Relaxed crystal structures

Pd3AuBi8 (R-3), relaxed in r2SCAN+rVV10:
{"group": "R-3", "cell": {"a": 9.572, "c": 11.803}, "sites": [["Pd", "9d", 0.5, 0, 0.5], ["Au", "3b", 0, 0, 0.5], ["Bi", "6c", 0, 0, 0.13], ["Bi", "18f", 0.008, 0.26, 0.6264]]}

YPd2Au (P4/mmm), relaxed in r2SCAN+rVV10:
{"group": "P4/mmm", "cell": {"a": 4.188, "c": 4.002}, "sites": [["Y", "1a", 0, 0, 0], ["Au", "1c", 0.5, 0.5, 0], ["Pd", "2e", 0, 0.5, 0.5]]}

ScPd2Au (P4/mmm), relaxed in r2SCAN+rVV10:
{"group": "P4/mmm", "cell": {"a": 4.058, "c": 3.889}, "sites": [["Sc", "1a", 0, 0, 0], ["Au", "1c", 0.5, 0.5, 0], ["Pd", "2e", 0, 0.5, 0.5]]}

Y3Pd7Au2 (P4/mmm), relaxed in r2SCAN+rVV10:
{"group": "P4/mmm", "cell": {"a": 4.16, "c": 11.992}, "sites": [["Y", "1a", 0, 0, 0], ["Y", "2g", 0, 0, 0.3313], ["Pd", "1c", 0.5, 0.5, 0], ["Au", "2h", 0.5, 0.5, 0.3336], ["Pd", "4i", 0, 0.5, 0.1667], ["Pd", "2e", 0, 0.5, 0.5]]}

Sc3Pd7Au2 (P4/mmm), relaxed in r2SCAN+rVV10:
{"group": "P4/mmm", "cell": {"a": 4.029, "c": 11.699}, "sites": [["Sc", "1a", 0, 0, 0], ["Sc", "2g", 0, 0, 0.3306], ["Pd", "1c", 0.5, 0.5, 0], ["Au", "2h", 0.5, 0.5, 0.3333], ["Pd", "4i", 0, 0.5, 0.1662], ["Pd", "2e", 0, 0.5, 0.5]]}

La3Pd7Au2 (P4/mmm), relaxed in r2SCAN+rVV10:
{"group": "P4/mmm", "cell": {"a": 4.289, "c": 12.263}, "sites": [["La", "1a", 0, 0, 0], ["La", "2g", 0, 0, 0.3313], ["Pd", "1c", 0.5, 0.5, 0], ["Au", "2h", 0.5, 0.5, 0.3337], ["Pd", "4i", 0, 0.5, 0.1668], ["Pd", "2e", 0, 0.5, 0.5]]}

Y3Pd7Au2 (P2/m), relaxed in r2SCAN+rVV10:
{"group": "P2/m", "cell": {"a": 5.77, "b": 4.152, "c": 9.028, "beta": 106.6}, "sites": [["Y", "1a", 0, 0, 0], ["Y", "2m", 0.3194, 0, 0.6601], ["Pd", "1d", 0.5, 0, 0], ["Pd", "1f", 0, 0.5, 0.5], ["Pd", "1h", 0.5, 0.5, 0.5], ["Pd", "2m", 0.1717, 0, 0.3314], ["Pd", "2n", 0.1628, 0.5, 0.833], ["Au", "2n", 0.3391, 0.5, 0.1682]]}

Y3Pd7Au2 (Cmmm), relaxed in r2SCAN:
{"group": "Cmmm", "cell": {"a": 5.815, "b": 17.39, "c": 4.166}, "sites": [["Y", "2a", 0, 0, 0], ["Y", "4i", 0, 0.34, 0], ["Pd", "2b", 0.5, 0, 0], ["Pd", "4i", 0, 0.1685, 0], ["Pd", "8q", 0.2486, 0.0825, 0.5], ["Au", "4f", 0.25, 0.25, 0.5]]}

Lu3Pd7Au2 (P4/mmm), relaxed in r2SCAN+rVV10:
{"group": "P4/mmm", "cell": {"a": 4.106, "c": 11.875}, "sites": [["Lu", "1a", 0, 0, 0], ["Lu", "2g", 0, 0, 0.3312], ["Pd", "1c", 0.5, 0.5, 0], ["Au", "2h", 0.5, 0.5, 0.3334], ["Pd", "4i", 0, 0.5, 0.1665], ["Pd", "2e", 0, 0.5, 0.5]]}

Y3Pd7Au2 (P4/mmm), relaxed in r2SCAN+rVV10:
{"group": "P4/mmm", "cell": {"a": 4.091, "c": 12.427}, "sites": [["Y", "1a", 0, 0, 0], ["Y", "2g", 0, 0, 0.3197], ["Pd", "1c", 0.5, 0.5, 0], ["Pd", "2h", 0.5, 0.5, 0.3304], ["Pd", "4i", 0, 0.5, 0.1643], ["Au", "2e", 0, 0.5, 0.5]]}

Y3Pd7Au2 (I4/mmm), relaxed in r2SCAN:
{"group": "I4/mmm", "cell": {"a": 4.182, "c": 24.209}, "sites": [["Y", "2a", 0, 0, 0], ["Y", "4e", 0, 0, 0.1666], ["Pd", "2b", 0, 0, 0.5], ["Au", "4e", 0, 0, 0.3348], ["Pd", "8g", 0, 0.5, 0.0825], ["Pd", "4d", 0, 0.5, 0.25]]}

Sc3Pd7Au2 (Cmmm), relaxed in r2SCAN+rVV10:
{"group": "Cmmm", "cell": {"a": 5.691, "b": 17.057, "c": 3.91}, "sites": [["Sc", "2a", 0, 0, 0], ["Sc", "4i", 0, 0.3372, 0], ["Pd", "2b", 0.5, 0, 0], ["Au", "4i", 0, 0.1675, 0], ["Pd", "8q", 0.2509, 0.0826, 0.5], ["Pd", "4f", 0.25, 0.25, 0.5]]}

Y3Pd7Au2 (Cmmm), relaxed in r2SCAN+rVV10:
{"group": "Cmmm", "cell": {"a": 5.79, "b": 17.319, "c": 4.139}, "sites": [["Y", "2a", 0, 0, 0], ["Y", "4i", 0, 0.34, 0], ["Pd", "2b", 0.5, 0, 0], ["Pd", "4i", 0, 0.1685, 0], ["Pd", "8q", 0.2486, 0.0826, 0.5], ["Au", "4f", 0.25, 0.25, 0.5]]}
